Relaxed surfaces of AlTa2O6 (P21/c)

Miller indices refer to the conventional cell with roughly a = 9.3 Å, b = 4.6 Å, c = 10.1 Å, beta = 117.4°. A slab's termination, or an adsorbate's site, needn't be the most stable one. Unless it was free, the lattice is the bulk crystal's, which may come from another functional.

A (21-1) slab (16 Al, 96 O and 32 Ta atoms), relaxed in r2SCAN:
144
Lattice="11.0782 0 0 -3.2747 10.5995 0 0 0 27.7999" pbc="T T F"
O 5.541 0.003 7.571
O -1.624 5.294 7.57
O 3.072 1.734 7.662
O 0.757 3.443 7.662
O 7.07 7.154 7.676
O 4.743 8.869 7.675
Ta 4.35 0.978 8.719
Ta -0.342 4.443 8.719
O 7.059 4.493 8.749
Ta 8.179 6.142 8.71
O 4.747 6.434 8.738
O 2.209 8.072 8.75
Ta 3.45 9.631 8.71
O 7.924 0.814 8.791
O 0.74 0.992 8.835
O 5.603 2.53 8.764
Al 1.935 2.617 8.802
O 9.379 2.775 8.8
O 3.075 4.166 8.775
O 0.767 6.1 8.765
O -1.554 7.815 8.792
Al 5.883 7.98 8.807
O 7.074 9.599 8.813
O -0.114 9.786 8.801
Al 7.458 2.679 9.063
Al 0.36 7.918 9.063
Ta 9.836 0.912 9.208
Ta 5.006 4.501 9.227
Ta 2.824 6.11 9.227
Ta -2.028 9.673 9.207
O 3.086 1.762 10.17
O 0.778 3.464 10.169
O -1.63 5.297 10.176
O 7.039 7.124 10.184
O 4.725 8.832 10.184
O 2.27 10.597 10.176
O 7.473 2.67 10.822
O 0.349 7.931 10.823
O 9.902 0.802 11.019
O -2.151 9.704 11.019
O 5.067 4.521 11.063
O 2.825 6.175 11.063
Al 5.495 0.038 12.038
Al -1.577 5.261 12.038
O 7.469 0.196 12.145
O 9.817 3.391 12.145
O -2.008 7.197 12.145
O 0.341 10.388 12.145
O 1.039 1.401 12.249
Ta 3.016 1.844 12.181
O 5.149 1.909 12.153
Ta 0.877 3.422 12.182
O 7.516 5.128 12.16
O 0.312 5.481 12.153
O 5.1 6.918 12.247
Ta 7.122 7.032 12.189
O 2.68 8.697 12.161
Ta 4.615 8.887 12.189
O 6.651 9.02 12.212
O 2.849 3.856 12.283
Ta 8.583 1.924 12.358
Ta 6.369 3.395 12.365
Al 3.949 5.352 12.442
Ta 1.367 7.088 12.365
Ta -0.69 8.772 12.358
Al 7.763 10.533 12.463
O 9.855 0.803 13.616
O 5.126 4.504 13.621
O 2.791 6.226 13.621
O -2.135 9.66 13.616
O 5.534 0.013 13.934
O 7.483 2.66 13.866
O -1.612 5.29 13.934
O 0.337 7.938 13.866
O 3.08 1.725 14.179
O 0.745 3.447 14.179
O 7.094 7.148 14.184
O 4.732 8.89 14.184
Al 5.912 8.017 15.337
Ta 4.504 0.862 15.435
Al 1.923 2.599 15.358
Ta -0.497 4.556 15.435
Ta 8.367 6.026 15.442
Ta 3.287 9.778 15.442
O 3.022 4.094 15.517
Ta 9.827 0.919 15.611
O 0.771 1.033 15.553
O 5.56 2.47 15.647
O 9.434 2.822 15.639
Ta 4.994 4.528 15.618
O 0.722 6.042 15.646
Ta 2.855 6.107 15.619
O 4.832 6.549 15.551
O 7.024 9.53 15.588
Ta -2.018 9.663 15.611
O -0.084 9.853 15.639
O 7.88 0.754 15.655
O 7.133 4.56 15.655
O -1.598 7.755 15.655
O 2.256 8.162 15.655
Al 7.448 2.69 15.762
Al 0.377 7.913 15.762
O 3.046 1.776 16.737
O 0.804 3.429 16.737
O 7.047 7.149 16.781
O 4.747 8.846 16.781
O 5.522 0.019 16.977
O -1.602 5.281 16.978
O 9.91 0.826 17.616
O 7.501 2.654 17.624
O 5.094 4.486 17.631
O 2.785 6.189 17.63
O 0.327 7.953 17.624
O -2.129 9.718 17.616
Ta 3.047 1.84 18.573
Ta 0.866 3.449 18.573
Ta 7.114 7.039 18.592
Ta 4.624 8.877 18.593
Al 5.512 0.032 18.737
Al -1.587 5.272 18.737
O 7.426 0.136 19.008
O 5.105 1.851 19.035
O 2.797 3.785 19.025
O 7.57 5.175 19
Al 3.936 5.334 18.998
O 0.269 5.42 19.036
O 5.131 6.959 18.965
O -2.052 7.136 19.009
O 2.711 8.764 18.999
O 6.601 8.951 18.987
Al 7.792 10.57 18.993
O 1.125 1.516 19.062
Ta 8.771 1.809 19.09
Ta 6.214 3.508 19.081
O 9.89 3.458 19.051
Ta 1.521 6.972 19.081
Ta -0.854 8.919 19.09
O 0.387 10.478 19.05
O 9.88 0.797 20.124
O 5.114 4.507 20.138
O 2.8 6.217 20.138
O -2.147 9.681 20.124
O 7.495 2.656 20.23
O 0.33 7.947 20.229

A (010) slab (12 Al, 72 O and 24 Ta atoms), relaxed in r2SCAN:
108
Lattice="9.3015 0 0 -4.6322 8.9212 0 0 0 28.7148" pbc="T T F"
O -4.029 8.916 7.509
O 0.646 8.918 7.543
O 0.57 3.012 7.56
O 5.272 2.989 7.573
O 0.635 5.919 7.575
O 5.221 5.902 7.557
Al 4.68 4.445 8.54
Al 0.038 4.471 8.548
Ta 0.159 1.531 8.59
Ta 4.813 1.539 8.621
Ta 0.173 7.376 8.614
Ta 4.818 7.38 8.596
O -1.043 3.01 9.339
O 3.606 3.027 9.322
O -1.038 5.898 9.32
O 3.609 5.9 9.34
O -1.041 8.918 9.343
O 8.25 0 9.369
O 5.905 4.451 9.843
O 1.453 1.443 9.906
O 1.243 4.46 9.866
O -3.181 7.481 9.898
O 6.08 1.413 9.973
O 1.435 7.499 9.974
Al 2.478 0.015 10.842
Ta 2.345 3.126 10.925
Ta 7.035 3.132 10.884
Ta -2.312 5.779 10.916
Ta 2.385 5.791 10.892
Al 2.457 8.905 10.887
O 3.385 1.436 11.684
O 7.962 1.42 11.721
O -1.266 7.475 11.677
O 3.329 7.487 11.722
O -1.164 4.457 11.902
O 3.486 4.459 11.889
O 1.153 0.009 12.104
O 1.015 3.04 12.335
O 5.633 3.016 12.29
O 1.009 5.895 12.342
O 5.634 5.913 12.272
O 1.035 8.898 12.277
Ta 0.029 1.351 13.14
Ta 0.014 7.401 13.14
Ta 4.719 1.558 13.19
Al 4.692 4.559 13.235
Ta 4.738 7.602 13.182
Al 0.083 4.397 13.272
O -0.83 3.017 14.141
O 3.77 3.002 14.09
O -0.816 5.901 14.11
O 3.764 5.921 14.116
O -0.877 8.911 14.08
O 8.299 0.017 14.232
O 5.983 4.478 14.483
O 1.5 1.441 14.605
O 6.08 1.46 14.599
O 1.439 4.45 14.635
O -3.147 7.477 14.574
O 1.454 7.463 14.625
Al -2.233 8.858 15.443
Al 7.008 0.098 15.479
Ta 7.054 3.141 15.532
Ta 2.403 6.018 15.525
Ta 2.331 2.94 15.574
Ta -2.287 5.812 15.574
O 3.326 1.434 16.373
O 7.95 1.452 16.443
O 3.351 4.437 16.438
O -1.301 7.501 16.38
O 3.317 7.477 16.425
O -1.163 4.47 16.61
O -3.481 8.917 16.813
O 1.17 8.92 16.826
O 1.05 3.014 17.038
O 5.645 3.026 16.993
O 1.069 5.896 17.031
O 5.645 5.881 16.994
Ta 0.004 1.319 17.799
Ta 4.701 1.33 17.823
Al 4.773 4.445 17.828
Ta 0.029 7.587 17.79
Ta 4.719 7.593 17.831
Al 0.162 4.476 17.873
O 3.751 3.039 18.741
O 3.764 5.873 18.742
O 3.559 -0.001 18.849
O -0.865 3.02 18.816
O -0.863 5.904 18.809
O 3.589 8.912 18.872
O 5.934 4.461 19.346
O 1.278 1.437 19.395
O 5.926 1.44 19.375
O 1.275 4.458 19.371
O -3.359 7.471 19.375
O 1.29 7.488 19.393
Ta 2.489 2.916 20.101
Ta 7.134 2.92 20.119
Ta -2.157 5.992 20.125
Ta 2.497 5.999 20.094
Al 2.354 0.011 20.167
Al 2.364 8.905 20.175
O 2.951 1.459 21.139
O 2.956 7.45 21.142
O 7.537 1.442 21.158
O -1.713 4.455 21.206
O 2.962 4.458 21.172
O -1.746 7.473 21.155

A (20-1) slab (12 Al, 72 O and 24 Ta atoms), relaxed in r2SCAN:
108
Lattice="4.6563 0 0 0 17.8425 0 0 0 28.6356" pbc="T T F"
O 1.734 1.453 7.545
O 1.71 4.455 7.51
O 1.75 10.358 7.518
O 1.72 13.367 7.476
O 1.723 16.374 7.507
O 1.751 7.456 7.56
Al 2.311 8.928 8.52
Al 2.294 17.814 8.5
Ta 2.166 2.915 8.587
Ta 2.17 5.984 8.595
Ta 2.177 11.83 8.557
Ta 2.176 14.917 8.552
O 3.38 1.449 9.297
O 3.386 7.456 9.323
O 3.377 10.333 9.302
O 3.384 13.361 9.298
O 3.377 16.408 9.267
O 3.386 4.457 9.35
O 1.095 8.913 9.833
O 1.077 17.833 9.804
O 0.894 3.038 9.932
O 0.9 5.877 9.943
O 0.882 11.924 9.875
O 0.875 14.803 9.861
Ta 4.605 1.305 10.843
Al 4.504 13.391 10.798
Al 4.545 4.437 10.863
Ta 4.615 7.607 10.861
Ta 4.648 10.254 10.893
Ta 4.643 16.482 10.881
O 3.617 11.932 11.63
O 3.609 14.815 11.624
O 3.656 3.026 11.707
O 3.665 5.883 11.701
O 3.507 17.825 11.846
O 3.499 8.916 11.874
O 1.162 13.358 12.083
O 1.357 1.443 12.238
O 1.314 4.469 12.214
O 1.347 16.39 12.24
O 1.339 7.462 12.296
O 1.31 10.316 12.318
Ta 2.294 5.935 13.101
Ta 2.315 12.03 13.078
Ta 2.263 14.702 13.142
Ta 2.281 2.857 13.179
Al 2.254 8.96 13.238
Al 2.3 17.707 13.197
O 3.207 1.425 14.053
O 3.203 4.464 14.065
O 3.153 7.444 14.083
O 3.179 10.335 14.112
O 3.232 16.359 14.061
O 3.351 13.356 14.17
O 0.851 3.013 14.523
O 1.023 17.834 14.466
O 0.825 5.904 14.553
O 0.875 8.884 14.57
O 0.879 11.923 14.582
O 0.904 14.832 14.574
Al 4.583 4.388 15.397
Al 4.628 13.484 15.438
Ta 4.622 7.413 15.534
Ta 4.609 10.491 15.456
Ta 4.591 16.489 15.493
Ta 4.643 1.318 15.557
O 3.638 3.032 16.318
O 3.667 5.886 16.34
O 3.643 8.879 16.421
O 3.685 11.905 16.398
O 3.676 14.801 16.395
O 3.49 17.832 16.553
O 1.171 4.432 16.761
O 1.179 13.365 16.789
O 1.337 7.465 16.935
O 1.328 10.322 16.929
O 1.289 1.416 17.006
O 1.281 16.375 17.012
Ta 2.32 3.094 17.742
Ta 2.287 5.741 17.775
Al 2.217 8.911 17.772
Ta 2.277 12.043 17.793
Ta 2.314 14.709 17.754
Al 2.175 17.8 17.838
O 3.229 7.471 18.692
O 3.222 10.31 18.704
O 3.21 1.424 18.761
O 3.423 4.435 18.802
O 3.405 13.357 18.832
O 3.204 16.387 18.775
O 1.049 3.015 19.333
O 1.057 5.892 19.313
O 1.058 8.891 19.285
O 1.052 11.899 19.339
O 1.056 17.829 19.337
O 1.049 14.782 19.369
Ta 4.499 7.364 20.04
Ta 4.494 10.433 20.048
Ta 4.505 1.518 20.078
Al 4.639 4.42 20.116
Al 4.622 13.377 20.136
Ta 4.504 16.274 20.084
O 4.078 2.99 21.117
O 4.079 5.892 21.076
O 4.039 8.893 21.126
O 4.062 11.895 21.09
O 4.051 14.816 21.129
O 4.048 17.823 21.16
